Relaxed surfaces of UCo15Ga16 (Fm-3m)

Miller indices refer to the conventional cell with roughly a = 11.6 Å. A slab's termination, or an adsorbate's site, needn't be the most stable one. Unless it was free, the lattice is the bulk crystal's, which may come from another functional.

A (110) slab (45 Co, 48 Ga and 3 U atoms, net moment 26.2 μB), relaxed in r2SCAN with the first 46 atoms held:
96
Lattice="8.2491 0 0 0 11.666 0 0 0 27.7936" pbc="T T F"
Ga 4.125 4.238 11.835
Ga 4.125 7.428 11.835
Co 1.984 0 11.95
Co 6.265 0 11.95
Co 2.062 2.916 12.028
Co 6.187 2.916 12.028
Ga 0 4.396 11.998
Ga 0 7.27 11.998
Co 2.062 8.749 12.028
Co 6.187 8.749 12.028
Ga 4.125 1.437 12.059
Co 2.141 5.833 12.107
Co 6.108 5.833 12.107
Ga 4.125 10.229 12.059
Ga 0 1.595 12.222
Ga 0 10.071 12.222
Co 0 0 14.091
Co 4.125 0 14.091
Ga 2.093 1.437 14.091
Ga 6.157 1.437 14.091
Co 0 2.916 14.091
Co 4.125 3.028 14.091
Ga 1.869 4.238 14.091
Ga 6.381 4.238 14.091
Co 0 5.833 14.091
U 4.125 5.833 14.091
Ga 1.869 7.428 14.091
Ga 6.381 7.428 14.091
Co 4.125 8.638 14.091
Co 0 8.749 14.091
Ga 2.093 10.229 14.091
Ga 6.157 10.229 14.091
Ga 0 1.595 15.959
Ga 0 10.071 15.959
Ga 4.125 1.437 16.122
Co 2.141 5.833 16.074
Co 6.108 5.833 16.074
Ga 4.125 10.229 16.122
Co 1.984 0 16.231
Co 6.265 0 16.231
Co 2.062 2.916 16.153
Co 6.187 2.916 16.153
Ga 0 4.396 16.183
Ga 0 7.27 16.183
Co 2.062 8.749 16.153
Co 6.187 8.749 16.153
U 0 1.293 7.749
Ga 4.125 1.407 7.891
Ga 4.125 4.228 7.888
Ga 0 4.33 7.911
Ga 4.125 7.435 7.902
Ga 0 10.031 7.854
Ga 4.125 10.272 7.903
Co 1.875 0.162 7.963
Co 6.374 0.162 7.963
Ga 0 7.3 7.969
Co 1.986 2.814 8.096
Co 6.263 2.814 8.096
Co 2.143 5.823 8.085
Co 6.107 5.823 8.085
Co 2.05 8.808 8.052
Co 6.2 8.808 8.052
Co 4.125 5.825 9.913
Co 4.125 2.8 9.967
Co 0 2.912 10.049
Ga 2.066 4.339 10.031
Ga 6.183 4.339 10.031
Co 0 5.822 9.989
Ga 2.085 7.348 10.015
Ga 6.164 7.348 10.015
Co 4.125 8.91 9.975
Ga 1.992 10.261 9.994
Ga 6.257 10.261 9.994
Co 4.125 0.009 10.069
Ga 2.016 1.439 10.074
Ga 6.233 1.439 10.074
Co 0 8.735 10.111
Ga 4.125 4.238 16.357
Ga 4.125 7.384 16.414
Co 0 2.724 18.079
Co 0 5.836 18.1
Co 0 8.951 18.061
Co 4.125 11.65 18.195
Ga 2.318 1.685 18.292
Ga 5.931 1.685 18.292
Ga 1.971 4.427 18.314
Ga 6.278 4.427 18.314
Co 4.125 5.753 18.257
Ga 1.955 7.271 18.255
Ga 6.294 7.271 18.255
Ga 2.293 9.987 18.306
Ga 5.956 9.987 18.306
Co 4.125 3.158 18.356
Co 4.125 8.585 18.353
U 0 0.015 18.516
Ga 4.125 7.122 20.183

A (110) slab (45 Co, 48 Ga and 3 U atoms, net moment 28.4 μB), relaxed in r2SCAN with the first 32 atoms held:
96
Lattice="8.2491 0 0 0 11.666 0 0 0 25.9251" pbc="T T F"
Ga 4.125 4.238 11.835
Ga 4.125 7.428 11.835
Co 1.984 0 11.95
Co 6.265 0 11.95
Co 2.062 2.916 12.028
Co 6.187 2.916 12.028
Ga 0 4.396 11.998
Ga 0 7.27 11.998
Co 2.062 8.749 12.028
Co 6.187 8.749 12.028
Ga 4.125 1.437 12.059
Co 2.141 5.833 12.107
Co 6.108 5.833 12.107
Ga 4.125 10.229 12.059
Ga 0 1.595 12.222
Ga 0 10.071 12.222
Co 0 0 14.091
Co 4.125 0 14.091
Ga 2.093 1.437 14.091
Ga 6.157 1.437 14.091
Co 0 2.916 14.091
Co 4.125 3.028 14.091
Ga 1.869 4.238 14.091
Ga 6.381 4.238 14.091
Co 0 5.833 14.091
U 4.125 5.833 14.091
Ga 1.869 7.428 14.091
Ga 6.381 7.428 14.091
Co 4.125 8.638 14.091
Co 0 8.749 14.091
Ga 2.093 10.229 14.091
Ga 6.157 10.229 14.091
Ga 0 1.682 7.389
Ga 0 9.984 7.389
Ga 4.125 1.447 7.847
Ga 4.125 4.314 7.82
Ga 4.125 7.352 7.82
Ga 4.125 10.219 7.847
Ga 0 4.323 7.939
Ga 0 7.343 7.939
Co 1.981 0 8.017
Co 6.268 0 8.017
Co 2.047 2.891 7.961
Co 6.202 2.891 7.961
Co 2.047 8.775 7.961
Co 6.202 8.775 7.961
Co 2.093 5.833 8.062
Co 6.156 5.833 8.062
U 0 0 9.75
Co 4.125 3.001 9.896
Co 4.125 5.833 9.92
Co 4.125 8.665 9.896
Co 4.125 0 10.016
Ga 2.277 1.603 9.996
Ga 5.972 1.603 9.996
Ga 2.02 4.342 9.998
Ga 6.229 4.342 9.998
Co 0 5.833 9.986
Ga 2.02 7.324 9.998
Ga 6.229 7.324 9.998
Ga 2.277 10.063 9.996
Ga 5.972 10.063 9.996
Co 0 2.773 10.072
Co 0 8.893 10.072
Co 2.159 5.833 15.994
Co 6.09 5.833 15.994
Co 2.114 0 16.143
Co 6.135 0 16.143
Ga 0 1.402 16.111
Ga 4.125 1.502 16.139
Co 2.062 2.921 16.085
Co 6.187 2.921 16.085
Ga 0 4.393 16.119
Ga 0 7.273 16.119
Co 2.062 8.745 16.085
Co 6.187 8.745 16.085
Ga 4.125 10.164 16.139
Ga 0 10.264 16.111
Ga 4.125 4.235 16.367
Ga 4.125 7.431 16.367
Co 0 2.826 18.034
Co 0 8.84 18.034
Co 0 5.833 18.059
Co 4.125 0 18.152
Ga 2.235 1.627 18.188
Ga 6.014 1.627 18.188
Ga 2.002 4.413 18.241
Ga 6.248 4.413 18.241
Co 4.125 5.833 18.203
Ga 2.002 7.253 18.241
Ga 6.248 7.253 18.241
Ga 2.235 10.039 18.188
Ga 6.014 10.039 18.188
Co 4.125 3.03 18.315
Co 4.125 8.636 18.315
U 0 0 19.015

A (111) slab (30 Co, 32 Ga and 2 U atoms, net moment 14.3 μB), relaxed in r2SCAN with the first 24 atoms held:
64
Lattice="8.2491 0 0 -4.1245 7.1439 0 0 0 28.0364" pbc="T T F"
U 0 0 11.907
Co 4.125 0 11.907
Co -2.062 3.572 11.907
Co 2.062 3.572 11.907
Ga 4.125 2.381 12.786
Ga 0 2.605 12.828
Ga -1.869 5.841 12.828
Ga 1.869 5.841 12.828
Co 1.984 1.145 13.527
Co 6.265 1.145 13.527
Co 4.125 4.853 13.527
Co 0 4.763 13.591
Ga 4.125 0.035 14.445
Ga 2.093 3.554 14.445
Ga 6.157 3.554 14.445
Ga 0 0 14.67
Co 0 2.381 15.275
Co 4.125 2.381 15.275
Co -2.062 5.953 15.275
Co 2.062 5.953 15.275
Ga 0 4.763 15.88
Ga 2.093 1.208 16.104
Ga 6.157 1.208 16.104
Ga 4.125 4.728 16.104
Ga 4.125 2.381 7.695
Ga 0 2.448 7.835
Ga -2.005 5.92 7.835
Ga 2.005 5.92 7.835
Co 2.082 1.202 8.611
Co 6.167 1.202 8.611
Co 4.125 4.74 8.611
Co 0 4.763 8.677
Ga 0 0 8.899
Ga -2.028 3.592 9.341
Ga 2.028 3.592 9.341
Ga 0 7.105 9.341
Co 4.125 2.381 10.095
Co 0 2.281 10.382
Co -2.149 6.003 10.382
Co 2.149 6.003 10.382
Ga 2.276 1.314 10.995
Ga 5.973 1.314 10.995
Ga 4.125 4.516 10.995
Ga 0 4.763 11.061
Co 4.125 0.029 16.85
Co 2.088 3.557 16.85
Co 6.161 3.557 16.85
Co 0 0 17.04
Ga 0 2.439 17.669
Ga 4.125 2.381 17.69
Ga -2.012 5.924 17.669
Ga 2.012 5.924 17.669
Co 2.005 1.157 18.649
Co 6.245 1.157 18.649
Co 4.125 4.829 18.649
Ga 4.125 0.206 19.335
Ga 2.24 3.469 19.335
Ga 6.009 3.469 19.335
Ga 0 0 19.581
Co 0 2.704 20.044
Co -1.783 5.792 20.044
Co 1.783 5.792 20.044
Co 4.125 2.381 20.142
U 0 4.763 20.545
